Relaxed surfaces of AgGaSiGeP4 (I-4)

Miller indices refer to the conventional cell with roughly a = 5.5 Å, c = 10.6 Å. A slab's termination, or an adsorbate's site, needn't be the most stable one. Unless it was free, the lattice is the bulk crystal's, which may come from another functional.

A (100) slab (4 Ag, 4 Ga, 4 Ge, 16 P and 4 Si atoms), relaxed in r2SCAN+rVV10:
32
Lattice="5.4741 0 0 0 10.6268 0 0 0 25.2236" pbc="T T F"
P 1.856 4.662 7.261
P 3.524 6.239 7.31
Si 5.465 5.461 8.53
Ge 2.345 8.108 8.455
Ag 0.531 10.017 8.645
Ga 2.478 3.268 9.02
P 4.497 3.892 9.808
P 3.993 9.219 9.834
P 1.474 1.316 9.893
P 1.216 6.666 9.943
Ag 2.8 5.159 11.109
Si 2.812 10.586 11.17
Ge 0.081 2.525 11.348
Ga 5.376 7.986 11.288
P 1.437 9.319 12.517
P 4.083 1.209 12.552
P 1.3 4.005 12.707
P 4.128 6.523 12.671
Ga 2.835 2.672 13.936
Ge 2.656 7.838 13.876
Si 5.399 5.272 14.053
Ag 5.411 10.472 14.115
P 1.522 1.352 15.281
P 1.263 6.629 15.33
P 4.218 3.906 15.39
P 3.714 9.205 15.416
Ga 0.259 8.582 16.203
Ag 2.206 4.704 16.579
Si 2.746 0.147 16.694
Ge 0.392 2.794 16.769
P 4.687 0.926 17.913
P 0.881 9.976 17.962

A (121) slab (5 Ag, 5 Ga, 5 Ge, 20 P and 5 Si atoms), relaxed in r2SCAN+rVV10 with the first 14 atoms held:
40
Lattice="6.5738 0 0 0.2638 10.1527 0 0 0 25.9827" pbc="T T F"
Ag 4.558 8.736 11.029
P 5.505 2.87 11.238
Ge 3.287 2.214 11.626
P 4.413 6.505 11.971
Si 2.279 5.844 12.222
P 3.249 0.09 12.619
Ga 1.271 9.474 12.819
P 2.261 3.759 13.061
Ag 6.574 2.952 13.415
P 1.21 7.238 13.624
Ge 5.566 6.582 14.011
P 6.428 0.72 14.357
Si 4.295 0.059 14.608
P 5.528 4.458 15.004
P 6.449 8.699 7.462
P 5.678 0.738 7.783
P 4.967 5.228 8.046
Si 4.812 7.355 8.213
Ga 3.581 0.608 8.761
P 3.18 8.62 8.794
Ag 2.751 4.589 8.857
Ge 1.049 8.045 9.432
P 2.159 2.251 9.53
Si 6.592 1.415 9.812
P 1.175 5.85 10.215
Ga 5.485 5.09 10.377
P 6.784 9.614 10.84
Ga 3.318 3.676 15.198
P 4.513 8.124 15.438
P 3.117 1.429 15.936
Ag 2.176 7.423 15.974
Ge 0.885 0.846 16.488
P 2.168 5.025 16.672
Si 6.586 4.452 17.027
Ga 6.147 7.869 17.18
Ag 4.621 1.749 17.708
P 1.372 9.089 17.742
P 0.266 2.471 18.054
P 5.595 5.947 18.385
Ge 3.169 6.152 18.446

A (110) slab (3 Ag, 3 Ga, 3 Ge, 12 P and 3 Si atoms), relaxed in r2SCAN+rVV10 with the first 8 atoms held:
24
Lattice="6.5738 0 0 -2.0154 6.2573 0 0 0 24.2049" pbc="T T F"
P -0.97 5.471 11.071
Ga 3.287 0 11.179
Ge -1.008 3.129 11.179
P 3.348 2.374 11.287
Ag 0 0 13.114
P 0.146 2.422 13.094
Si 2.279 3.129 13.114
P 2.298 5.376 13.134
P 3.377 2.318 6.64
P -1.056 5.626 7.295
Ge 3.029 0.433 7.834
Ga 5.153 3.269 7.766
Ag 2.479 2.939 8.985
P 2.4 5.457 9.23
Si 4.523 6.253 9.228
P 0.052 2.264 9.275
P 3.353 2.326 14.905
Ga -0.975 3.085 15.122
Ge 1.277 6.248 15.075
P -0.929 5.465 15.191
Si 6.255 0.322 16.459
Ag 2.009 3.324 16.642
P 2.319 5.71 17.047
P -0.147 2.336 17.176

A (102) slab (6 Ag, 6 Ga, 6 Ge, 24 P and 6 Si atoms), relaxed in r2SCAN+rVV10 with the first 16 atoms held:
48
Lattice="5.4741 0 0 0 15.2576 0 0 0 24.0668" pbc="T T F"
P 1.306 3.695 11.013
Ag 2.737 1.737 11.09
Ge 2.737 5.551 11.09
P 1.459 7.517 11.061
Si 2.737 9.366 11.09
P 1.431 11.194 11.139
Ga 2.737 13.18 11.09
P 1.278 15.056 11.148
P 4.043 9.36 12.919
P 4.168 1.601 13.045
Ga 0 3.587 12.996
Ag 0 7.401 12.996
Ge 0 11.216 12.996
P 4.196 13.182 12.967
Si 0 15.03 12.996
P 4.015 5.463 13.054
P 1.602 11.437 6.658
P 1 7.796 7.003
P 1.145 3.625 7.176
P 1.278 15.034 7.29
Ag 2.286 5.793 7.584
Ge 2.237 9.511 7.742
Si 2.34 13.144 7.785
Ga 2.373 1.829 7.887
Ag 0.317 11.354 8.895
Si 0.076 3.739 9.096
Ga 0.017 7.465 9.101
P 4.255 1.854 9.199
P 4.134 5.524 9.171
P 4.083 13.158 9.155
Ge 5.417 15.121 9.211
P 4.05 9.468 9.251
P 1.373 14.961 14.815
P 1.42 3.571 14.93
Si 2.776 5.362 14.941
P 1.554 7.292 14.882
Ga 2.679 9.347 14.874
P 1.287 11.267 14.919
Ge 2.774 1.646 14.991
Ag 3.057 13.043 15.187
Ge 5.108 7.399 16.021
Si 5.026 11.308 16.314
Ga 5.039 14.917 16.39
Ag 5.064 3.405 16.523
P 3.965 5.595 16.797
P 4.063 9.347 16.803
P 3.719 1.425 17.055
P 4.299 12.968 17.454

A (103) slab (8 Ag, 8 Ga, 8 Ge, 32 P and 8 Si atoms), relaxed in r2SCAN+rVV10 with the first 22 atoms held:
64
Lattice="10.1562 0 0 2.9505 10.5432 0 0 0 26.2958" pbc="T T F"
P 4.111 0.364 11.34
P 5.587 5.636 11.34
Ag 7.035 3.716 11.661
Ag 8.51 8.987 11.661
P 9.285 4.572 11.967
P 10.76 9.844 11.967
Ge 10.638 2.707 12.404
Ge 12.113 7.979 12.404
P 2.688 3.417 12.759
P 4.163 8.689 12.759
Si 4.084 1.699 13.148
Si 5.56 6.971 13.148
P 6.154 2.476 13.552
P 7.629 7.748 13.552
Ga 7.687 0.691 13.891
Ga 9.162 5.963 13.891
P 9.842 1.603 14.314
P 11.317 6.875 14.314
Ag 2.609 4.954 14.635
Ag 4.084 10.226 14.635
P 3.384 0.539 14.941
P 4.859 5.811 14.941
P 4.824 0.191 7.638
Si 2.621 0.097 7.924
P 5.748 4.889 7.909
P 9.994 4.354 8.224
P 11.369 9.859 8.166
Ag 1.428 2.315 8.512
Ga 7.769 3.817 8.592
Ga 9.222 9.152 8.604
P 3.997 3.703 8.797
P 4.984 8.695 8.905
Ag 2.651 8.09 8.957
Ge 6.265 6.722 9.397
Ge 4.921 1.632 9.472
P 8.516 7.298 9.786
P 7.132 2.067 9.925
Si 8.553 0.352 10.097
Si 10.002 5.58 10.066
P 0.45 1.262 10.547
P 1.887 6.468 10.547
Ga 3.455 4.728 10.885
Ga 4.883 10.014 10.921
Ge 7.736 9.214 15.342
Ge 6.176 3.957 15.373
P 8.367 4.686 15.786
P 9.925 9.965 15.802
Si 9.62 2.862 16.153
Si 11.295 8.16 16.17
P 1.618 3.508 16.388
P 3.307 8.751 16.496
Ga 3.375 2.009 16.82
Ga 4.977 7.071 16.921
P 5.251 3.324 17.45
Ag 8.719 6.462 17.381
P 7.02 8.215 17.359
Ge 2.215 5.346 17.497
Ge 0.568 0.168 17.561
Ag 6.517 0.866 17.771
P 9.015 1.652 17.913
P 10.957 7.049 18.082
P 4.369 5.195 18.362
Si 7.339 10.173 18.455
P 2.506 0.785 18.696

A (211) slab (5 Ag, 5 Ga, 5 Ge, 20 P and 5 Si atoms), relaxed in r2SCAN+rVV10 with the first 14 atoms held:
40
Lattice="6.5738 0 0 -0.2638 10.1527 0 0 0 26.0195" pbc="T T F"
P 5.364 2.893 10.966
Si 6.31 8.677 11.375
P 4.177 9.323 11.663
Ga 5.302 5.047 11.971
P 3.061 5.733 12.371
Ag 4.295 1.417 12.568
P 2.034 2.239 12.885
Ge 3.023 7.939 13.164
P 0.805 8.678 13.352
Si 2.015 4.309 13.76
P -0.118 4.955 14.048
Ga 1.008 0.679 14.357
P 5.34 1.365 14.757
Ag 6.31 7.201 14.953
P 4.985 4.394 7.543
P 3.942 0.967 7.835
Ga 0.336 3.063 7.929
P 3.043 7.524 8.137
Ag 6.248 0.511 8.216
Ge 4.753 6.331 8.857
Si 4.159 2.835 8.988
P 2.085 3.627 9.431
Ga 3.189 9.458 9.492
Ag 2.231 6.059 10.025
P 0.889 10.08 9.999
P 6.392 6.599 10.494
Ge 0.998 2.132 10.85
P 3.997 8.004 15.159
Ge 5.331 3.563 15.615
P 3.105 4.328 15.768
Si 4.01 10.004 16.127
P 2.133 0.52 16.449
Ga 3.126 6.533 16.765
Ge 0.574 8.744 16.94
Ag 1.657 2.833 17.066
Si 6.376 6.154 17.383
P 6.161 3.964 17.705
P 5.149 9.361 18.049
P 1.535 7.157 18.38
P 4.701 7.207 18.436
